Relaxed structures: R-3c Ni3C(01-12) on Pm-3n V3Sb(110)

3 cells of Ni3C(01-12) on 2 of V3Sb(110), with [01-1-1] along [001]; the film is strained by +1.6% and −2.1% in the plane and +0.4% along its normal. The learned potential PET-MAD placed the film on the substrate, for up to three pairs of terminations. DFT then relaxed up to 6 Å on each side of the interface, with the rest of the substrate held and the rest of the film rigid, and the same atoms of each slab alone.

The interface (24 C, 72 Ni, 16 Sb and 48 V atoms), relaxed in r2SCAN+rVV10:
160
Lattice="4.8986 0 0 0 13.8553 0 0 0 40.32" pbc="T T F"
Sb 0 0.012 7.216
Sb 2.449 3.448 7.221
Sb 0 6.94 7.216
Sb 2.449 10.376 7.221
V 4.897 4.29 8.128
V 2.447 6.103 8.132
V 4.897 11.217 8.128
V 2.447 13.031 8.132
V 1.224 1.73 9.013
V 3.676 1.73 9.013
V 1.224 8.658 9.013
V 3.676 8.657 9.013
V 2.448 4.378 9.793
V 4.897 6.014 9.79
V 2.448 11.306 9.793
V 4.897 12.942 9.79
Sb 0 3.466 10.708
Sb 2.449 6.926 10.709
Sb 0 10.393 10.708
Sb 2.449 13.853 10.709
V 0 0.877 11.544
V 2.449 2.588 11.544
V 0 7.805 11.544
V 2.449 9.516 11.544
V 1.225 5.196 12.413
V 3.674 5.196 12.413
V 1.225 12.123 12.413
V 3.674 12.123 12.413
V 2.449 0.866 13.279
V 0 2.598 13.279
V 2.449 7.794 13.279
V 0 9.526 13.279
Sb 0 0 14.145
Sb 2.449 3.464 14.145
Sb 0 6.928 14.145
Sb 2.449 10.392 14.145
V 2.444 6.04 14.942
V 4.892 4.346 14.956
V 2.442 12.974 15.049
V 4.894 11.265 15.06
V 3.707 8.708 15.845
V 1.245 1.692 15.881
V 3.646 1.689 15.881
V 1.22 8.697 15.86
V 2.457 4.344 16.71
V 0.052 6.033 16.684
V 2.447 11.258 16.782
V 4.886 13.005 16.786
Sb 4.898 3.438 17.518
Sb 2.516 6.952 17.472
Sb 4.896 10.409 17.669
Sb 2.437 13.823 17.669
V 2.423 2.551 18.373
V 0.039 7.741 18.411
V 2.464 9.447 18.538
V 0.001 0.957 18.604
V 1.132 5.335 19.06
V 3.606 5.079 19.239
V 3.521 12.122 19.503
V 1.173 12.163 19.477
V 2.653 7.565 20.113
V 0.276 9.146 20.14
V 0.842 3.173 20.177
V 2.353 0.619 20.378
Ni 3.345 2.741 20.606
Ni 0.079 0.876 20.919
Ni 4.862 6.661 20.884
Ni 2.389 10.209 20.978
Ni 2.261 5.432 21.192
Ni 4.747 11.027 21.239
C 4.889 2.454 22.003
Ni 1.585 12.533 22.029
Ni 3.946 13.13 22.128
Ni 4.238 4.275 22.225
Ni 1.607 8.023 22.197
Ni 4.043 8.665 22.214
Ni 1.679 3.293 22.407
C 2.468 0.241 22.591
C 0.097 7.108 22.743
C 2.512 9.558 22.759
C 2.578 4.846 22.899
C 0.09 11.792 22.887
Ni 3.477 1.752 23.062
Ni 0.964 1.095 23.19
Ni 3.381 6.449 23.338
Ni 0.961 5.63 23.444
Ni 0.921 10.239 23.417
Ni 3.351 11.057 23.416
Ni 0.269 3.301 24.405
Ni 0.282 7.963 24.426
Ni 2.744 8.73 24.438
Ni 2.711 13.395 24.358
Ni 2.81 4.012 24.497
Ni 0.307 12.692 24.451
Ni 2.086 1.811 25.44
Ni 4.532 1.061 25.454
Ni 4.562 5.644 25.547
Ni 2.12 6.47 25.542
Ni 4.559 10.273 25.552
Ni 2.104 11.092 25.55
C 2.965 0.29 26.07
C 0.52 2.597 26.071
C 2.959 4.904 26.118
C 0.515 7.213 26.108
C 2.959 9.525 26.108
C 0.507 11.844 26.107
Ni 3.821 3.354 26.684
Ni 1.376 4.148 26.685
Ni 3.821 7.973 26.684
Ni 1.376 8.766 26.685
Ni 3.821 12.591 26.684
Ni 1.376 13.385 26.685
Ni 3.184 1.079 27.778
Ni 0.725 1.809 27.778
Ni 3.184 5.697 27.778
Ni 0.725 6.427 27.778
Ni 3.184 10.315 27.778
Ni 0.725 11.046 27.778
Ni 2.549 3.353 28.859
Ni 0.099 4.149 28.859
Ni 2.549 7.971 28.859
Ni 0.099 8.768 28.859
Ni 2.549 12.589 28.859
Ni 0.099 13.386 28.859
C 3.407 0.294 29.447
C 0.957 2.59 29.446
C 3.407 4.912 29.447
C 0.957 7.208 29.446
C 3.407 9.53 29.447
C 0.957 11.827 29.446
Ni 1.811 1.034 30.042
Ni 4.261 1.849 30.045
Ni 1.811 5.653 30.042
Ni 4.261 6.467 30.045
Ni 1.811 10.271 30.042
Ni 4.261 11.085 30.045
Ni 1.201 3.354 31.107
Ni 3.648 4.146 31.106
Ni 1.201 7.973 31.107
Ni 3.648 8.765 31.106
Ni 1.201 12.591 31.107
Ni 3.648 13.383 31.106
Ni 0.543 1.058 32.288
Ni 2.991 1.821 32.288
Ni 0.543 5.676 32.288
Ni 2.991 6.439 32.288
Ni 0.543 10.295 32.288
Ni 2.991 11.058 32.288
C 3.871 0.316 32.859
C 1.421 2.564 32.859
C 3.871 4.934 32.859
C 1.421 7.183 32.859
C 3.871 9.553 32.859
C 1.421 11.801 32.859
Ni 4.694 3.33 33.168
Ni 2.247 4.165 33.17
Ni 4.694 7.949 33.168
Ni 2.247 8.784 33.17
Ni 4.694 12.567 33.168
Ni 2.247 13.402 33.17

The strained slab of R-3c Ni3C(01-12) alone (24 C and 72 Ni atoms), relaxed in r2SCAN+rVV10:
96
Lattice="4.8986 0 0 0 13.8553 0 0 0 25.6" pbc="T T F"
Ni 2.31 1.211 6.819
Ni 4.76 1.685 6.819
Ni 2.31 5.828 6.818
Ni 4.76 6.303 6.819
Ni 2.31 10.448 6.819
Ni 4.759 10.923 6.818
Ni 1.652 3.367 7.785
Ni 4.101 4.148 7.785
Ni 1.652 7.984 7.785
Ni 4.102 8.768 7.785
Ni 1.652 12.603 7.785
Ni 4.102 13.386 7.785
C 2.51 0.299 8.323
C 0.061 2.598 8.323
C 2.51 4.917 8.324
C 0.061 7.216 8.323
C 2.51 9.535 8.323
C 0.061 11.835 8.323
Ni 0.936 1.056 9.006
Ni 3.386 1.841 9.006
Ni 0.936 5.675 9.006
Ni 3.385 6.459 9.005
Ni 0.936 10.293 9.005
Ni 3.385 11.078 9.005
Ni 0.298 3.389 10.035
Ni 2.747 4.128 10.036
Ni 0.298 8.007 10.035
Ni 2.747 8.746 10.035
Ni 0.298 12.626 10.035
Ni 2.747 13.365 10.035
Ni 4.555 1.042 11.154
Ni 2.105 1.857 11.154
Ni 4.555 5.66 11.153
Ni 2.105 6.475 11.154
Ni 4.555 10.279 11.153
Ni 2.105 11.094 11.154
C 2.955 0.291 11.709
C 0.505 2.609 11.709
C 2.955 4.91 11.71
C 0.505 7.228 11.709
C 2.955 9.528 11.709
C 0.504 11.846 11.709
Ni 3.815 3.361 12.301
Ni 1.37 4.155 12.302
Ni 3.815 7.98 12.301
Ni 1.37 8.773 12.302
Ni 3.815 12.598 12.301
Ni 1.37 13.392 12.302
Ni 3.178 1.085 13.395
Ni 0.719 1.816 13.395
Ni 3.178 5.704 13.395
Ni 0.719 6.434 13.395
Ni 3.178 10.322 13.395
Ni 0.719 11.053 13.395
Ni 2.543 3.36 14.476
Ni 0.094 4.156 14.476
Ni 2.543 7.978 14.476
Ni 0.094 8.775 14.476
Ni 2.543 12.597 14.476
Ni 0.094 13.393 14.476
C 3.401 0.301 15.063
C 0.952 2.597 15.063
C 3.401 4.919 15.063
C 0.952 7.215 15.063
C 3.401 9.537 15.063
C 0.952 11.834 15.063
Ni 1.805 1.041 15.659
Ni 4.255 1.856 15.662
Ni 1.805 5.66 15.659
Ni 4.255 6.474 15.662
Ni 1.805 10.278 15.659
Ni 4.255 11.092 15.662
Ni 1.196 3.361 16.724
Ni 3.642 4.153 16.723
Ni 1.196 7.979 16.724
Ni 3.642 8.772 16.723
Ni 1.196 12.598 16.724
Ni 3.642 13.39 16.723
Ni 0.537 1.065 17.905
Ni 2.985 1.828 17.905
Ni 0.537 5.683 17.905
Ni 2.985 6.446 17.905
Ni 0.537 10.302 17.905
Ni 2.985 11.065 17.905
C 3.866 0.323 18.476
C 1.415 2.571 18.476
C 3.866 4.941 18.476
C 1.415 7.189 18.476
C 3.866 9.56 18.476
C 1.415 11.808 18.476
Ni 4.689 3.337 18.784
Ni 2.241 4.173 18.787
Ni 4.689 7.956 18.784
Ni 2.241 8.791 18.787
Ni 4.689 12.574 18.784
Ni 2.241 13.409 18.787

The interface (24 C, 72 Ni, 16 Sb and 48 V atoms), relaxed in r2SCAN+rVV10:
160
Lattice="4.8986 0 0 0 13.8553 0 0 0 40.32" pbc="T T F"
Sb 0 0.012 7.138
Sb 2.449 3.448 7.143
Sb 0 6.94 7.138
Sb 2.449 10.376 7.143
V 4.897 4.29 8.051
V 2.447 6.103 8.054
V 4.897 11.217 8.051
V 2.447 13.031 8.054
V 1.224 1.73 8.935
V 3.676 1.73 8.936
V 1.224 8.658 8.935
V 3.676 8.657 8.936
V 2.448 4.378 9.716
V 4.897 6.014 9.712
V 2.448 11.306 9.716
V 4.897 12.942 9.712
Sb 0 3.466 10.63
Sb 2.449 6.926 10.631
Sb 0 10.393 10.63
Sb 2.449 13.853 10.631
V 0 0.877 11.467
V 2.449 2.588 11.467
V 0 7.805 11.467
V 2.449 9.516 11.467
V 1.225 5.196 12.335
V 3.674 5.196 12.335
V 1.225 12.123 12.335
V 3.674 12.123 12.335
V 2.449 0.866 13.201
V 0 2.598 13.201
V 2.449 7.794 13.201
V 0 9.526 13.201
Sb 0 0 14.067
Sb 2.449 3.464 14.067
Sb 0 6.928 14.067
Sb 2.449 10.392 14.067
V 2.436 6.01 14.926
V 4.885 11.31 14.928
V 0.001 4.327 14.95
V 2.45 12.993 14.953
V 3.636 8.649 15.727
V 1.185 8.669 15.728
V 1.269 1.725 15.83
V 3.72 1.742 15.826
V 4.843 6.07 16.633
V 2.393 11.255 16.631
V 2.472 4.324 16.724
V 0.025 13 16.73
Sb 2.414 6.956 17.416
Sb 4.863 10.362 17.418
Sb 0.035 3.497 17.543
Sb 2.492 13.831 17.548
V 4.8 7.794 18.384
V 2.35 9.517 18.377
V 0.349 1.047 18.797
V 2.787 2.442 18.808
V 0.93 5.612 19.13
V 3.358 11.69 19.124
V 3.425 5.143 19.345
V 0.966 12.184 19.35
V 2.357 7.835 19.967
V 4.812 9.477 19.971
V 0.907 3.49 20.1
V 3.376 13.806 20.102
C 0.366 0.222 20.746
C 2.807 3.224 20.767
Ni 4.532 6.916 21.018
Ni 2.079 10.395 21.021
C 2.711 12.147 21.046
Ni 1.809 1.446 21.099
Ni 4.254 1.998 21.096
C 0.296 5.168 21.077
Ni 2.061 5.789 21.372
Ni 4.478 11.539 21.375
C 2.879 7.445 21.81
C 0.418 9.89 21.812
Ni 3.867 4.256 22.007
Ni 1.405 13.051 22.011
Ni 1.438 3.581 22.327
Ni 1.29 8.308 22.313
Ni 3.737 9.025 22.322
Ni 3.877 13.754 22.345
Ni 0.677 1.39 23.33
Ni 3.125 2.089 23.33
Ni 0.572 5.883 23.28
Ni 3.02 11.443 23.296
Ni 3.141 6.635 23.418
Ni 0.691 10.702 23.415
Ni 0.037 3.642 24.366
Ni 2.496 4.427 24.381
Ni 0.047 12.905 24.386
Ni 2.482 13.69 24.369
Ni 0.047 8.25 24.462
Ni 2.495 9.083 24.466
C 0.908 0.605 24.975
C 3.359 2.876 24.975
C 0.902 5.197 24.956
C 3.337 7.506 25.03
C 0.886 9.828 25.028
C 3.35 12.137 24.962
Ni 4.222 1.344 25.601
Ni 1.773 2.137 25.601
Ni 4.222 5.947 25.602
Ni 1.754 6.727 25.604
Ni 4.202 10.605 25.606
Ni 1.77 11.387 25.605
Ni 3.587 3.684 26.666
Ni 1.128 4.414 26.666
Ni 3.587 8.302 26.666
Ni 1.128 9.032 26.666
Ni 3.587 12.921 26.666
Ni 1.128 13.651 26.666
Ni 2.933 1.344 27.76
Ni 0.489 2.14 27.761
Ni 2.933 5.962 27.76
Ni 0.489 6.759 27.761
Ni 2.933 10.581 27.76
Ni 0.489 11.377 27.761
C 1.343 0.586 28.347
C 3.792 2.895 28.349
C 1.343 5.204 28.347
C 3.792 7.513 28.349
C 1.343 9.823 28.347
C 3.792 12.132 28.349
Ni 2.196 3.642 28.912
Ni 4.645 4.458 28.911
Ni 2.196 8.261 28.912
Ni 4.645 9.076 28.911
Ni 2.196 12.879 28.912
Ni 4.645 13.695 28.911
Ni 1.567 1.362 30.02
Ni 4.016 2.115 30.018
Ni 1.567 5.981 30.02
Ni 4.016 6.734 30.018
Ni 1.567 10.599 30.02
Ni 4.016 11.352 30.018
Ni 0.918 3.639 31.059
Ni 3.368 4.456 31.06
Ni 0.918 8.257 31.059
Ni 3.368 9.075 31.06
Ni 0.918 12.875 31.059
Ni 3.368 13.693 31.06
C 1.782 0.574 31.735
C 4.232 2.901 31.733
C 1.782 5.192 31.735
C 4.232 7.52 31.733
C 1.782 9.811 31.735
C 4.232 12.138 31.733
Ni 0.183 1.331 32.271
Ni 2.632 2.144 32.268
Ni 0.183 5.95 32.271
Ni 2.632 6.763 32.268
Ni 0.183 10.568 32.271
Ni 2.632 11.381 32.268
Ni 4.463 3.794 33.25
Ni 4.463 8.413 33.25
Ni 4.463 13.031 33.25
Ni 2.013 4.297 33.25
Ni 2.013 8.916 33.25
Ni 2.013 13.534 33.25

The strained slab of R-3c Ni3C(01-12) alone (24 C and 72 Ni atoms), relaxed in r2SCAN+rVV10:
96
Lattice="4.8986 0 0 0 13.8553 0 0 0 25.6" pbc="T T F"
Ni 2.007 1.326 6.824
Ni 4.457 2.166 6.824
Ni 2.007 5.944 6.824
Ni 4.457 6.784 6.824
Ni 2.008 10.563 6.824
Ni 4.457 11.402 6.824
C 0.375 0.568 7.119
C 2.824 2.924 7.119
C 0.375 5.186 7.119
C 2.825 7.542 7.119
C 0.375 9.804 7.119
C 2.825 12.16 7.119
Ni 1.254 3.672 7.672
Ni 3.703 4.438 7.672
Ni 1.254 8.29 7.672
Ni 3.703 9.056 7.672
Ni 1.254 12.909 7.672
Ni 3.703 13.675 7.672
Ni 0.615 1.347 8.88
Ni 3.064 2.146 8.88
Ni 0.615 5.965 8.88
Ni 3.065 6.764 8.88
Ni 0.615 10.584 8.88
Ni 3.064 11.383 8.88
Ni 0.013 3.651 9.925
Ni 2.463 4.461 9.927
Ni 0.013 8.269 9.925
Ni 2.462 9.079 9.927
Ni 0.013 12.887 9.925
Ni 2.463 13.698 9.926
C 0.868 0.585 10.534
C 3.317 2.908 10.534
C 0.868 5.203 10.534
C 3.317 7.526 10.534
C 0.868 9.822 10.534
C 3.317 12.145 10.534
Ni 4.181 1.354 11.134
Ni 1.731 2.14 11.134
Ni 4.181 5.972 11.134
Ni 1.731 6.758 11.134
Ni 4.181 10.59 11.134
Ni 1.731 11.377 11.134
Ni 3.546 3.689 12.204
Ni 1.087 4.419 12.204
Ni 3.546 8.308 12.204
Ni 1.087 9.038 12.204
Ni 3.546 12.926 12.204
Ni 1.087 13.656 12.204
Ni 2.892 1.349 13.299
Ni 0.447 2.146 13.3
Ni 2.892 5.967 13.299
Ni 0.447 6.764 13.3
Ni 2.892 10.586 13.299
Ni 0.447 11.383 13.3
C 1.302 0.591 13.886
C 3.751 2.9 13.888
C 1.302 5.21 13.886
C 3.751 7.518 13.888
C 1.302 9.828 13.886
C 3.751 12.137 13.888
Ni 4.603 4.463 14.45
Ni 4.603 9.082 14.45
Ni 4.603 13.7 14.45
Ni 2.154 3.648 14.45
Ni 2.154 8.266 14.45
Ni 2.154 12.884 14.45
Ni 1.526 1.368 15.559
Ni 3.974 2.121 15.557
Ni 1.526 5.986 15.559
Ni 3.974 6.739 15.557
Ni 1.526 10.605 15.559
Ni 3.974 11.358 15.557
Ni 0.877 3.644 16.598
Ni 3.327 4.462 16.599
Ni 0.877 8.262 16.598
Ni 3.327 9.08 16.599
Ni 0.877 12.881 16.598
Ni 3.327 13.699 16.599
C 1.741 0.579 17.273
C 4.191 2.907 17.272
C 1.741 5.198 17.273
C 4.191 7.525 17.272
C 1.741 9.816 17.273
C 4.191 12.144 17.272
Ni 0.141 1.337 17.81
Ni 2.591 2.15 17.807
Ni 0.141 5.955 17.81
Ni 2.591 6.768 17.807
Ni 0.141 10.574 17.81
Ni 2.591 11.387 17.807
Ni 4.422 3.8 18.789
Ni 1.972 4.303 18.789
Ni 4.422 8.418 18.789
Ni 1.972 8.921 18.789
Ni 4.422 13.036 18.789
Ni 1.972 13.54 18.789
